Relaxed structures from a DFT study of an adlayer of CH3C on Al/Ir-terminated IrAl(110)

They can include metastable forms and reference structures, such as a clean host or a free molecule. Learned potentials proposed many of the starting structures, and made any amorphous part.

A slab (Al32C16H24Ir32), relaxed in rev-vdW-DF2 with the first 32 atoms held:
104
Lattice="10.4141 0 0 -3.4714 9.8185 0 0 0 22.5" pbc="T T F"
Ir 0.868 1.227 6
Al 3.471 1.227 6
Ir 6.075 1.227 6
Al 8.678 1.227 6
Al 0 3.682 6
Ir 2.603 3.682 6
Al 5.207 3.682 6
Ir 7.81 3.682 6
Ir -0.868 6.136 6
Al 1.736 6.136 6
Ir 4.339 6.136 6
Al 6.943 6.136 6
Al -1.736 8.591 6
Ir 0.868 8.591 6
Al 3.471 8.591 6
Ir 6.075 8.591 6
Al 0 0 8.126
Ir 2.603 0 8.126
Al 5.207 0 8.126
Ir 7.81 0 8.126
Ir -0.868 2.455 8.126
Al 1.736 2.455 8.126
Ir 4.339 2.455 8.126
Al 6.943 2.455 8.126
Al -1.736 4.909 8.126
Ir 0.868 4.909 8.126
Al 3.471 4.909 8.126
Ir 6.075 4.909 8.126
Ir -2.603 7.364 8.126
Al 0 7.364 8.126
Ir 2.603 7.364 8.126
Al 5.207 7.364 8.126
Al 5.301 3.616 10.233
Ir -0.829 6.169 10.22
Ir 0.85 8.544 10.22
Al -1.758 8.607 10.214
Ir 0.837 1.21 10.276
Al 3.474 1.155 10.257
Ir 6.126 1.185 10.293
Al 8.671 1.233 10.254
Ir 2.708 3.645 10.27
Ir 7.868 3.647 10.293
Al 0.105 3.725 10.28
Al 1.794 6.096 10.268
Ir 4.409 6.05 10.27
Al 7.012 6.159 10.257
Al 3.466 8.478 10.28
Ir 6.081 8.626 10.276
Al 1.889 2.302 12.315
Al -1.457 4.966 12.299
Al 5.403 7.271 12.315
Al 1.774 9.537 12.299
Al 0.122 7.278 12.425
Al 10.098 0.224 12.529
Ir 4.305 1.988 12.539
Al 6.913 2.476 12.483
Ir -0.539 2.728 12.541
Al 3.855 4.638 12.469
Ir 6.504 5.097 12.54
Ir -2.382 7.367 12.521
Ir 4.191 9.417 12.54
Ir -0.797 9.609 12.522
Ir 1.33 4.766 12.642
Ir 2.893 6.976 12.642
C 8.344 1.464 13.441
C 5.348 3.582 13.501
C -2.5 9.13 13.674
C 1.273 6.464 13.821
C 3.648 0.832 13.925
C 7.379 6.099 13.925
C 0.438 3.551 13.964
C 3.744 8.222 13.964
C 8.29 1.502 14.966
C 5.188 3.694 15.019
C -2.495 9.126 15.176
H 7.338 1.085 15.341
H 8.361 2.539 15.341
C 1.124 6.572 15.306
C 3.841 0.693 15.392
H 4.214 3.304 15.355
C 0.612 3.39 15.43
H 5.242 4.741 15.358
C 7.579 5.961 15.39
C 3.957 8.109 15.429
H 9.1 0.933 15.459
H 1.052 0.334 15.572
H 5.966 3.137 15.575
H 0.149 6.18 15.638
H 1.164 7.624 15.634
H -1.672 8.543 15.625
H 6.976 8.709 15.57
H 4.859 0.998 15.68
H 7.627 4.899 15.678
H -1.933 6.48 15.743
H 0.176 9.49 15.747
H 0.411 2.358 15.752
H 1.619 3.696 15.759
H 4.011 7.059 15.757
H 4.859 8.648 15.752
H 3.144 1.364 15.924
H 1.904 6.025 15.868
H 6.717 6.398 15.926
H -0.112 4.036 15.958
H 3.104 8.57 15.959

A slab (Al32C18H27Ir32), relaxed in rev-vdW-DF2 with the first 32 atoms held:
109
Lattice="10.4141 0 0 -3.4714 9.8185 0 0 0 22.5" pbc="T T F"
Ir 0.868 1.227 6
Al 3.471 1.227 6
Ir 6.075 1.227 6
Al 8.678 1.227 6
Al 0 3.682 6
Ir 2.603 3.682 6
Al 5.207 3.682 6
Ir 7.81 3.682 6
Ir -0.868 6.136 6
Al 1.736 6.136 6
Ir 4.339 6.136 6
Al 6.943 6.136 6
Al -1.736 8.591 6
Ir 0.868 8.591 6
Al 3.471 8.591 6
Ir 6.075 8.591 6
Al 0 0 8.126
Ir 2.603 0 8.126
Al 5.207 0 8.126
Ir 7.81 0 8.126
Ir -0.868 2.455 8.126
Al 1.736 2.455 8.126
Ir 4.339 2.455 8.126
Al 6.943 2.455 8.126
Al -1.736 4.909 8.126
Ir 0.868 4.909 8.126
Al 3.471 4.909 8.126
Ir 6.075 4.909 8.126
Ir -2.603 7.364 8.126
Al 0 7.364 8.126
Ir 2.603 7.364 8.126
Al 5.207 7.364 8.126
Ir 0.841 1.232 10.224
Al 8.617 1.193 10.228
Al -0.008 3.665 10.229
Al 5.213 3.705 10.223
Ir 4.364 6.144 10.226
Al 1.791 6.153 10.243
Al 6.999 6.179 10.229
Al -1.742 8.562 10.239
Al 3.482 8.62 10.244
Al 3.415 1.21 10.252
Ir 6.018 1.263 10.329
Ir 2.601 3.68 10.252
Ir 7.812 3.679 10.291
Ir -0.818 6.094 10.326
Ir 0.87 8.594 10.258
Ir 6.071 8.59 10.255
Al 3.751 4.869 12.346
Al 0.164 7.314 12.337
Al 5.037 0.046 12.368
Al 10.359 0.03 12.444
Ir 9.341 2.239 12.384
Al 1.441 2.488 12.377
Al 6.636 2.576 12.441
Ir 6.261 5.138 12.364
Ir 2.398 0.037 12.472
Ir 3.943 2.29 12.539
Al -1.45 4.807 12.471
Ir 1.253 5.076 12.533
Ir 2.796 7.341 12.463
Ir -2.615 7.492 12.482
Ir 4.352 9.718 12.486
Al 5.221 7.298 12.661
C 0.05 3.643 13.5
C 5.15 3.725 13.488
C 7.86 1.68 13.687
C 7.731 5.718 13.695
C -0.95 8.143 13.659
C 2.701 9.04 13.679
C 6.096 8.587 13.781
C 2.994 1.301 13.896
C 2.231 6.048 13.879
C 0.076 3.619 15.017
C 5.104 3.782 15.001
C -0.765 8.085 15.141
C 7.924 1.791 15.172
C 7.558 5.686 15.176
C 6.314 8.871 15.237
C 2.628 9.031 15.171
C 2.502 5.932 15.335
C 2.775 1.375 15.363
H -0.147 2.624 15.426
H 8.085 2.843 15.449
H 4.165 3.367 15.384
H 1.064 3.912 15.395
H 5.192 4.807 15.382
H 0.039 8.77 15.434
H 6.903 9.786 15.447
H 5.909 3.195 15.469
H -0.64 4.33 15.462
H 7.497 4.646 15.527
H 6.629 6.179 15.508
H -0.438 7.078 15.452
H 1.879 8.306 15.507
H 5.767 0.187 15.562
H 8.738 1.216 15.635
H 2.711 4.888 15.609
H 1.987 0.695 15.711
H 6.993 1.48 15.663
H 2.494 2.398 15.659
H -2.027 6.151 15.723
H 3.353 6.548 15.658
H 6.836 8.039 15.729
H -1.646 8.351 15.746
H 3.57 8.772 15.682
H 5.359 8.977 15.774
H 3.709 1.139 15.902
H 1.611 6.232 15.915

A slab (Al32C18H27Ir32), relaxed in rev-vdW-DF2 with the first 32 atoms held:
109
Lattice="10.4141 0 0 -3.4714 9.8185 0 0 0 22.5" pbc="T T F"
Ir 0.868 1.227 6
Al 3.471 1.227 6
Ir 6.075 1.227 6
Al 8.678 1.227 6
Al 0 3.682 6
Ir 2.603 3.682 6
Al 5.207 3.682 6
Ir 7.81 3.682 6
Ir -0.868 6.136 6
Al 1.736 6.136 6
Ir 4.339 6.136 6
Al 6.943 6.136 6
Al -1.736 8.591 6
Ir 0.868 8.591 6
Al 3.471 8.591 6
Ir 6.075 8.591 6
Al 0 0 8.126
Ir 2.603 0 8.126
Al 5.207 0 8.126
Ir 7.81 0 8.126
Ir -0.868 2.455 8.126
Al 1.736 2.455 8.126
Ir 4.339 2.455 8.126
Al 6.943 2.455 8.126
Al -1.736 4.909 8.126
Ir 0.868 4.909 8.126
Al 3.471 4.909 8.126
Ir 6.075 4.909 8.126
Ir -2.603 7.364 8.126
Al 0 7.364 8.126
Ir 2.603 7.364 8.126
Al 5.207 7.364 8.126
Ir 0.842 1.231 10.225
Al 8.617 1.193 10.228
Al -0.008 3.664 10.229
Al 5.212 3.705 10.223
Ir 4.364 6.143 10.226
Al 1.791 6.154 10.243
Al 6.999 6.179 10.23
Al -1.742 8.562 10.239
Al 3.482 8.621 10.243
Al 3.415 1.21 10.252
Ir 6.018 1.263 10.329
Ir 2.601 3.68 10.252
Ir 7.811 3.68 10.291
Ir -0.818 6.095 10.326
Ir 0.869 8.594 10.258
Ir 6.07 8.59 10.255
Al 3.752 4.87 12.347
Al 0.163 7.315 12.339
Al 5.037 0.048 12.366
Al 10.36 0.031 12.446
Ir 9.341 2.239 12.384
Al 1.44 2.49 12.376
Al 6.637 2.575 12.443
Ir 6.262 5.136 12.366
Ir 2.398 0.036 12.471
Ir 3.942 2.291 12.539
Al -1.447 4.806 12.47
Ir 1.254 5.078 12.531
Ir 2.797 7.341 12.462
Ir -2.615 7.491 12.483
Ir 4.352 9.718 12.486
Al 5.223 7.299 12.653
C 0.051 3.642 13.5
C 5.15 3.725 13.491
C 7.86 1.679 13.688
C 7.734 5.715 13.694
C -0.951 8.144 13.662
C 2.701 9.041 13.677
C 6.095 8.587 13.78
C 2.988 1.304 13.894
C 2.232 6.048 13.878
C 0.073 3.624 15.017
C 5.11 3.776 15.004
C -0.772 8.092 15.144
C 7.929 1.785 15.173
C 7.564 5.682 15.175
C 6.305 8.863 15.238
C 2.618 9.032 15.169
C 2.506 5.93 15.333
C 2.761 1.386 15.359
H -0.145 2.629 15.427
H 4.172 3.363 15.392
H 1.056 3.925 15.398
H 5.205 4.8 15.387
H 0.025 8.784 15.441
H 8.076 2.837 15.455
H 5.915 3.185 15.464
H -0.65 4.331 15.456
H 7.505 4.641 15.526
H 6.637 6.175 15.513
H -0.439 7.089 15.462
H 1.869 8.304 15.498
H 6.896 9.775 15.454
H 5.749 0.186 15.557
H 8.754 1.22 15.629
H 2.479 2.411 15.646
H 2.718 4.885 15.603
H 1.97 0.708 15.705
H 7.006 1.457 15.668
H -2.017 6.145 15.719
H 3.356 6.547 15.656
H 6.824 8.028 15.729
H -1.659 8.353 15.745
H 3.557 8.777 15.688
H 5.346 8.971 15.77
H 3.692 1.151 15.906
H 1.615 6.227 15.914

A slab (Al32C18H27Ir32), relaxed in rev-vdW-DF2 with the first 32 atoms held:
109
Lattice="10.4141 0 0 -3.4714 9.8185 0 0 0 22.5" pbc="T T F"
Ir 0.868 1.227 6
Al 3.471 1.227 6
Ir 6.075 1.227 6
Al 8.678 1.227 6
Al 0 3.682 6
Ir 2.603 3.682 6
Al 5.207 3.682 6
Ir 7.81 3.682 6
Ir -0.868 6.136 6
Al 1.736 6.136 6
Ir 4.339 6.136 6
Al 6.943 6.136 6
Al -1.736 8.591 6
Ir 0.868 8.591 6
Al 3.471 8.591 6
Ir 6.075 8.591 6
Al 0 0 8.126
Ir 2.603 0 8.126
Al 5.207 0 8.126
Ir 7.81 0 8.126
Ir -0.868 2.455 8.126
Al 1.736 2.455 8.126
Ir 4.339 2.455 8.126
Al 6.943 2.455 8.126
Al -1.736 4.909 8.126
Ir 0.868 4.909 8.126
Al 3.471 4.909 8.126
Ir 6.075 4.909 8.126
Ir -2.603 7.364 8.126
Al 0 7.364 8.126
Ir 2.603 7.364 8.126
Al 5.207 7.364 8.126
Al 3.459 1.213 10.213
Ir 6.076 1.225 10.213
Al 8.695 1.24 10.222
Al -0.011 3.703 10.233
Al 5.182 3.688 10.203
Ir 7.797 3.694 10.231
Ir -0.867 6.14 10.246
Al -1.723 8.566 10.239
Ir 0.877 8.574 10.243
Al 3.496 8.58 10.211
Ir 0.868 1.224 10.278
Ir 2.579 3.683 10.316
Al 1.708 6.13 10.306
Ir 4.345 6.135 10.315
Al 6.969 6.152 10.281
Ir 6.102 8.594 10.32
Al 5.305 0.003 12.343
Al 6.846 2.458 12.343
Al -0.028 0.091 12.4
Al 1.769 2.37 12.38
Al 3.271 4.942 12.396
Al 5.447 7.323 12.407
Ir -0.707 9.793 12.443
Ir 7.844 0.169 12.464
Ir 4.316 2.3 12.455
Ir 9.368 2.497 12.46
Ir 5.838 4.625 12.476
Ir 0.518 4.837 12.491
Al 8.393 4.892 12.464
Ir -2.254 7.403 12.509
Ir 2.857 7.664 12.484
Al 0.36 7.431 12.605
C 2.001 6.016 13.489
C 6.742 6.201 13.502
C 0.587 3.114 13.704
C -0.793 6.201 13.652
C 4.32 8.297 13.747
C -2.316 9.136 13.707
C 3.812 0.912 13.816
C 8.336 1.542 13.83
C 4.415 3.966 13.754
C 2.103 6.104 14.99
C 6.549 6.157 14.998
C -0.969 5.901 15.118
C 0.593 2.999 15.193
C 4.415 3.826 15.237
H 5.479 6.204 15.22
C 4.298 8.481 15.227
C -2.239 9.185 15.196
C 4.084 0.686 15.259
C 8.096 1.766 15.28
H -1.599 5.019 15.322
H 3.147 6.269 15.274
H 6.894 5.21 15.441
H 1.545 6.963 15.404
H 1.367 0.4 15.546
H 0.453 1.951 15.491
H 8.075 2.841 15.51
H 1.779 5.194 15.51
H 7.027 6.979 15.54
H 0.654 9.426 15.482
H 5.025 1.155 15.579
H 7.157 1.307 15.62
H 3.556 3.235 15.586
H 1.568 3.306 15.609
H 5.336 3.331 15.596
H -0.011 5.695 15.598
H -1.409 8.601 15.632
H 3.388 9.012 15.558
H 5.175 9.05 15.569
H -0.181 3.582 15.717
H -1.417 6.741 15.663
H 7.24 8.827 15.659
H 4.362 4.794 15.756
H 4.315 7.534 15.787
H 3.281 1.11 15.885
H 8.908 1.327 15.883

A slab (Al32C18H27Ir32), relaxed in rev-vdW-DF2 with the first 32 atoms held:
109
Lattice="10.4141 0 0 -3.4714 9.8185 0 0 0 22.5" pbc="T T F"
Ir 0.868 1.227 6
Al 3.471 1.227 6
Ir 6.075 1.227 6
Al 8.678 1.227 6
Al 0 3.682 6
Ir 2.603 3.682 6
Al 5.207 3.682 6
Ir 7.81 3.682 6
Ir -0.868 6.136 6
Al 1.736 6.136 6
Ir 4.339 6.136 6
Al 6.943 6.136 6
Al -1.736 8.591 6
Ir 0.868 8.591 6
Al 3.471 8.591 6
Ir 6.075 8.591 6
Al 0 0 8.126
Ir 2.603 0 8.126
Al 5.207 0 8.126
Ir 7.81 0 8.126
Ir -0.868 2.455 8.126
Al 1.736 2.455 8.126
Ir 4.339 2.455 8.126
Al 6.943 2.455 8.126
Al -1.736 4.909 8.126
Ir 0.868 4.909 8.126
Al 3.471 4.909 8.126
Ir 6.075 4.909 8.126
Ir -2.603 7.364 8.126
Al 0 7.364 8.126
Ir 2.603 7.364 8.126
Al 5.207 7.364 8.126
Ir 0.872 1.236 10.241
Al 8.685 1.235 10.216
Al 0.076 3.71 10.231
Al 1.714 6.126 10.219
Al 6.941 6.114 10.236
Ir 4.331 6.155 10.207
Al -1.813 8.576 10.23
Al 3.402 8.586 10.239
Ir 6.027 8.614 10.24
Al 3.464 1.271 10.292
Ir 6.099 1.259 10.332
Ir 2.628 3.69 10.26
Al 5.266 3.707 10.269
Ir 7.875 3.66 10.299
Ir -0.877 6.12 10.295
Ir 0.794 8.605 10.263
Al 5.067 0.008 12.328
Al -0.2 7.418 12.332
Al 10.125 0.102 12.356
Ir -0.536 2.641 12.401
Al -1.653 4.921 12.416
Al 3.587 5.042 12.417
Al 5.101 7.308 12.388
Al 7.218 2.299 12.477
Ir 4.448 2.76 12.466
Ir 1.062 4.915 12.536
Ir 6.086 5.062 12.455
Ir 2.55 7.272 12.457
Ir 7.537 7.434 12.513
Ir 4.043 9.53 12.523
Ir -1.272 9.647 12.473
Al 1.937 2.28 12.69
C 3.778 0.929 13.434
C 8.734 1.157 13.472
C 6.027 3.295 13.68
C 2.696 3.733 13.719
C 0.951 6.706 13.685
C -0.257 3.967 13.807
C 7.623 5.785 13.759
C 3.514 8.283 13.895
C -2.238 8.779 13.873
C 3.822 0.807 14.941
C 8.784 1.079 14.986
C 2.98 4.178 15.13
C 6.032 3.347 15.174
H 3.598 5.096 15.197
C 7.534 5.933 15.241
C 0.845 6.903 15.161
H 0.041 9.618 15.245
H 8.818 0.037 15.315
H 4.845 0.935 15.332
C -0.332 3.914 15.285
C -2.427 9.02 15.329
H 9.67 1.562 15.41
H 1.085 7.947 15.41
C 3.714 8.084 15.354
H 1.052 0.28 15.544
H 3.162 1.51 15.481
H 7.896 1.52 15.471
H -0.191 6.743 15.498
H 5.507 2.485 15.603
H 7.057 3.291 15.572
H 9.107 3.54 15.621
H 5.571 4.252 15.594
H 6.558 6.336 15.569
H -2.104 6.621 15.597
H 4.796 7.974 15.552
H 0.427 3.201 15.653
H 3.513 3.402 15.695
H 2.053 4.381 15.682
H 3.224 7.183 15.737
H 7.066 8.575 15.729
H -0.149 4.873 15.777
H 7.694 5 15.79
H 1.493 6.265 15.786
H -1.582 8.587 15.891
H 3.374 8.959 15.934

A slab (Al32C20H30Ir32), relaxed in rev-vdW-DF2 with the first 32 atoms held:
114
Lattice="10.4141 0 0 -3.4714 9.8185 0 0 0 22.5" pbc="T T F"
Ir 0.868 1.227 6
Al 3.471 1.227 6
Ir 6.075 1.227 6
Al 8.678 1.227 6
Al 0 3.682 6
Ir 2.603 3.682 6
Al 5.207 3.682 6
Ir 7.81 3.682 6
Ir -0.868 6.136 6
Al 1.736 6.136 6
Ir 4.339 6.136 6
Al 6.943 6.136 6
Al -1.736 8.591 6
Ir 0.868 8.591 6
Al 3.471 8.591 6
Ir 6.075 8.591 6
Al 0 0 8.126
Ir 2.603 0 8.126
Al 5.207 0 8.126
Ir 7.81 0 8.126
Ir -0.868 2.455 8.126
Al 1.736 2.455 8.126
Ir 4.339 2.455 8.126
Al 6.943 2.455 8.126
Al -1.736 4.909 8.126
Ir 0.868 4.909 8.126
Al 3.471 4.909 8.126
Ir 6.075 4.909 8.126
Ir -2.603 7.364 8.126
Al 0 7.364 8.126
Ir 2.603 7.364 8.126
Al 5.207 7.364 8.126
Al 1.771 6.112 10.19
Ir -0.839 6.178 10.211
Ir 0.838 8.55 10.211
Al -1.772 8.617 10.19
Al 3.491 1.216 10.254
Ir 6.084 1.241 10.257
Al 8.661 1.24 10.322
Ir 0.856 1.266 10.285
Ir 2.614 3.644 10.284
Al -0.02 3.694 10.254
Al 5.224 3.67 10.321
Ir 7.801 3.669 10.257
Ir 4.379 6.139 10.285
Al 6.96 6.121 10.254
Al 3.454 8.606 10.254
Ir 6.035 8.589 10.285
Al 10.399 0.011 12.315
Al 3.486 4.899 12.314
Al 1.734 2.455 12.387
Ir 0.943 4.974 12.422
Al -1.587 5.12 12.365
Ir 2.568 7.271 12.422
Al 0 7.364 12.355
Al 5.207 7.364 12.387
Ir -2.568 7.457 12.422
Al 1.586 9.608 12.364
Ir -0.944 9.754 12.422
Al 6.942 2.453 12.451
Ir 4.33 2.115 12.556
Ir -0.86 2.794 12.555
Ir 6.391 5.029 12.556
Ir 4.022 9.697 12.556
C 9.145 0.897 13.465
C 4.738 4.013 13.465
C 6.025 1.159 13.651
C 7.858 3.749 13.652
C 2.812 1.516 13.803
C 0.656 3.396 13.804
C 1.145 6.555 13.776
C 6.453 6.66 13.804
C 3.961 8.066 13.804
C -1.146 8.174 13.776
C 9.459 0.675 14.919
C 4.423 4.234 14.918
H 0.061 1.028 15.132
C 5.98 1.094 15.145
C 7.898 3.807 15.146
H 3.402 3.891 15.128
H 4.419 5.309 15.133
H 6.002 9.417 15.131
C 2.815 1.379 15.279
C 0.648 3.537 15.278
C 1.217 6.506 15.251
C 6.588 6.701 15.279
C 3.831 8.024 15.279
C -1.216 8.226 15.251
H 5.38 0.248 15.524
H 8.494 4.653 15.532
H 3.572 0.657 15.606
H 6.982 0.975 15.577
H 5.536 2 15.577
H 8.342 2.9 15.575
H 6.894 3.922 15.574
H -0.108 4.262 15.599
H 2.068 5.903 15.604
H 7.522 6.228 15.601
H 2.899 8.499 15.606
H -2.068 8.829 15.602
H 1.852 1.018 15.664
H 8.798 1.138 15.675
H 5.077 3.762 15.676
H 1.61 3.896 15.666
H 0.309 6.072 15.689
H 3.811 6.996 15.665
H -1.325 7.226 15.689
H 1.327 7.508 15.686
H 6.607 7.728 15.665
H -0.309 8.662 15.687
H 3.046 2.314 15.802
H 0.412 2.604 15.803
H 5.785 6.169 15.804
H 4.637 8.553 15.802

A slab (Al32C20H30Ir32), relaxed in rev-vdW-DF2 with the first 32 atoms held:
114
Lattice="10.4141 0 0 -3.4714 9.8185 0 0 0 22.5" pbc="T T F"
Ir 0.868 1.227 6
Al 3.471 1.227 6
Ir 6.075 1.227 6
Al 8.678 1.227 6
Al 0 3.682 6
Ir 2.603 3.682 6
Al 5.207 3.682 6
Ir 7.81 3.682 6
Ir -0.868 6.136 6
Al 1.736 6.136 6
Ir 4.339 6.136 6
Al 6.943 6.136 6
Al -1.736 8.591 6
Ir 0.868 8.591 6
Al 3.471 8.591 6
Ir 6.075 8.591 6
Al 0 0 8.126
Ir 2.603 0 8.126
Al 5.207 0 8.126
Ir 7.81 0 8.126
Ir -0.868 2.455 8.126
Al 1.736 2.455 8.126
Ir 4.339 2.455 8.126
Al 6.943 2.455 8.126
Al -1.736 4.909 8.126
Ir 0.868 4.909 8.126
Al 3.471 4.909 8.126
Ir 6.075 4.909 8.126
Ir -2.603 7.364 8.126
Al 0 7.364 8.126
Ir 2.603 7.364 8.126
Al 5.207 7.364 8.126
Ir 6.045 1.186 10.212
Al 3.436 1.253 10.191
Ir 0.897 8.633 10.211
Al 3.507 8.566 10.191
Ir 0.828 1.225 10.285
Al 8.661 1.242 10.254
Al -0.017 3.694 10.322
Ir 2.592 3.721 10.284
Al 5.227 3.67 10.254
Ir 7.82 3.695 10.257
Ir -0.877 6.123 10.257
Al 1.716 6.148 10.254
Ir 4.351 6.098 10.284
Al 6.96 6.124 10.322
Al -1.718 8.576 10.254
Ir 6.115 8.593 10.284
Al 1.721 2.466 12.315
Al 5.222 7.352 12.315
Al 0 0 12.388
Al 5.207 0 12.355
Ir 2.639 0.093 12.422
Al 6.794 2.244 12.364
Ir 4.264 2.391 12.422
Al 3.472 4.909 12.388
Ir 2.68 7.428 12.422
Al 0.149 7.574 12.363
Ir 4.304 9.725 12.422
Al -1.735 4.908 12.451
Ir 9.229 2.332 12.556
Ir 6.067 4.571 12.555
Ir 0.877 5.248 12.555
Ir -2.286 7.486 12.556
C 0.467 3.35 13.465
C 6.476 6.468 13.465
C 7.762 3.613 13.651
C -0.82 6.205 13.65
C 9.168 0.702 13.804
C 4.062 0.81 13.777
C 4.55 3.97 13.804
C 2.393 5.849 13.805
C 2.882 9.008 13.777
C -2.225 9.116 13.805
C 0.779 3.127 14.919
C 6.164 6.692 14.919
H 0.799 2.051 15.132
H 1.794 3.485 15.132
C 7.717 3.553 15.145
C -0.775 6.263 15.144
H 5.149 6.335 15.134
H 6.146 7.768 15.131
C 9.035 0.662 15.279
C 3.992 0.861 15.251
C 4.553 3.831 15.279
C 2.39 5.988 15.28
C 2.952 8.958 15.251
C -2.091 9.157 15.28
H 7.122 2.704 15.527
H -0.18 7.111 15.528
H 8.098 1.128 15.603
H 3.139 1.461 15.604
H 5.312 3.11 15.604
H 8.719 3.439 15.577
H 7.269 4.458 15.575
H -0.328 5.357 15.573
H -1.778 6.376 15.575
H 1.631 6.708 15.606
H 3.804 8.358 15.604
H -1.154 8.691 15.604
H 6.53 0.141 15.688
H 1.392 0.366 15.666
H 4.899 1.298 15.688
H 3.591 3.468 15.665
H 0.117 3.589 15.675
H 6.827 6.231 15.675
H 3.353 6.351 15.665
H 2.045 8.521 15.688
H 5.552 9.453 15.667
H 0.414 9.678 15.688
H 9.835 1.199 15.803
H 4.783 4.766 15.803
H 2.162 5.053 15.803
H -2.891 8.62 15.804

A slab (Al32C20H30Ir32), relaxed in rev-vdW-DF2 with the first 32 atoms held:
114
Lattice="10.4141 0 0 -3.4714 9.8185 0 0 0 22.5" pbc="T T F"
Ir 0.868 1.227 6
Al 3.471 1.227 6
Ir 6.075 1.227 6
Al 8.678 1.227 6
Al 0 3.682 6
Ir 2.603 3.682 6
Al 5.207 3.682 6
Ir 7.81 3.682 6
Ir -0.868 6.136 6
Al 1.736 6.136 6
Ir 4.339 6.136 6
Al 6.943 6.136 6
Al -1.736 8.591 6
Ir 0.868 8.591 6
Al 3.471 8.591 6
Ir 6.075 8.591 6
Al 0 0 8.126
Ir 2.603 0 8.126
Al 5.207 0 8.126
Ir 7.81 0 8.126
Ir -0.868 2.455 8.126
Al 1.736 2.455 8.126
Ir 4.339 2.455 8.126
Al 6.943 2.455 8.126
Al -1.736 4.909 8.126
Ir 0.868 4.909 8.126
Al 3.471 4.909 8.126
Ir 6.075 4.909 8.126
Ir -2.603 7.364 8.126
Al 0 7.364 8.126
Ir 2.603 7.364 8.126
Al 5.207 7.364 8.126
Ir 6.046 1.186 10.211
Al 3.436 1.253 10.19
Ir 0.897 8.633 10.211
Al 3.507 8.566 10.19
Ir 0.828 1.225 10.284
Al 8.661 1.242 10.254
Al -0.017 3.694 10.321
Ir 2.592 3.72 10.285
Al 5.227 3.67 10.254
Ir 7.82 3.695 10.257
Ir -0.877 6.123 10.257
Al 1.716 6.148 10.254
Ir 4.351 6.098 10.285
Al 6.96 6.124 10.322
Al -1.718 8.576 10.254
Ir 6.115 8.593 10.284
Al 1.72 2.465 12.315
Al 5.222 7.353 12.315
Al 0 0 12.387
Al 5.207 0 12.355
Ir 2.639 0.093 12.422
Al 6.794 2.244 12.364
Ir 4.263 2.39 12.422
Al 3.472 4.909 12.388
Ir 2.679 7.428 12.422
Al 0.149 7.575 12.364
Ir 4.303 9.725 12.422
Al -1.735 4.91 12.451
Ir 9.229 2.333 12.556
Ir 6.067 4.57 12.556
Ir 0.876 5.248 12.555
Ir -2.287 7.485 12.556
C 0.468 3.351 13.465
C 6.475 6.467 13.465
C 7.763 3.613 13.652
C -0.82 6.206 13.651
C 9.168 0.702 13.803
C 4.062 0.81 13.776
C 4.55 3.97 13.804
C 2.393 5.848 13.804
C 2.881 9.008 13.776
C -2.226 9.117 13.803
C 0.783 3.13 14.919
C 6.16 6.689 14.919
H 0.778 2.056 15.136
H 1.806 3.466 15.127
C 7.723 3.552 15.146
C -0.778 6.27 15.146
H 5.139 6.349 15.128
H 6.161 7.764 15.135
C 9.033 0.658 15.278
C 3.992 0.862 15.251
C 4.558 3.832 15.279
C 2.386 5.985 15.279
C 2.95 8.955 15.251
C -2.092 9.161 15.278
H 7.124 2.708 15.529
H -0.178 7.115 15.527
H 8.099 1.131 15.601
H 3.141 1.465 15.603
H 5.315 3.108 15.602
H 8.727 3.432 15.573
H 7.283 4.459 15.578
H -0.338 5.363 15.579
H -1.782 6.39 15.574
H 1.629 6.707 15.604
H 3.801 8.352 15.603
H -1.16 8.688 15.604
H 6.529 0.137 15.691
H 1.4 0.372 15.661
H 4.901 1.297 15.687
H 3.596 3.474 15.668
H 0.134 3.61 15.675
H 6.813 6.214 15.675
H 3.349 6.343 15.668
H 2.041 8.519 15.686
H 5.541 9.448 15.662
H 0.412 9.68 15.689
H 9.836 1.187 15.805
H 4.794 4.767 15.801
H 2.152 5.049 15.8
H -2.897 8.634 15.804
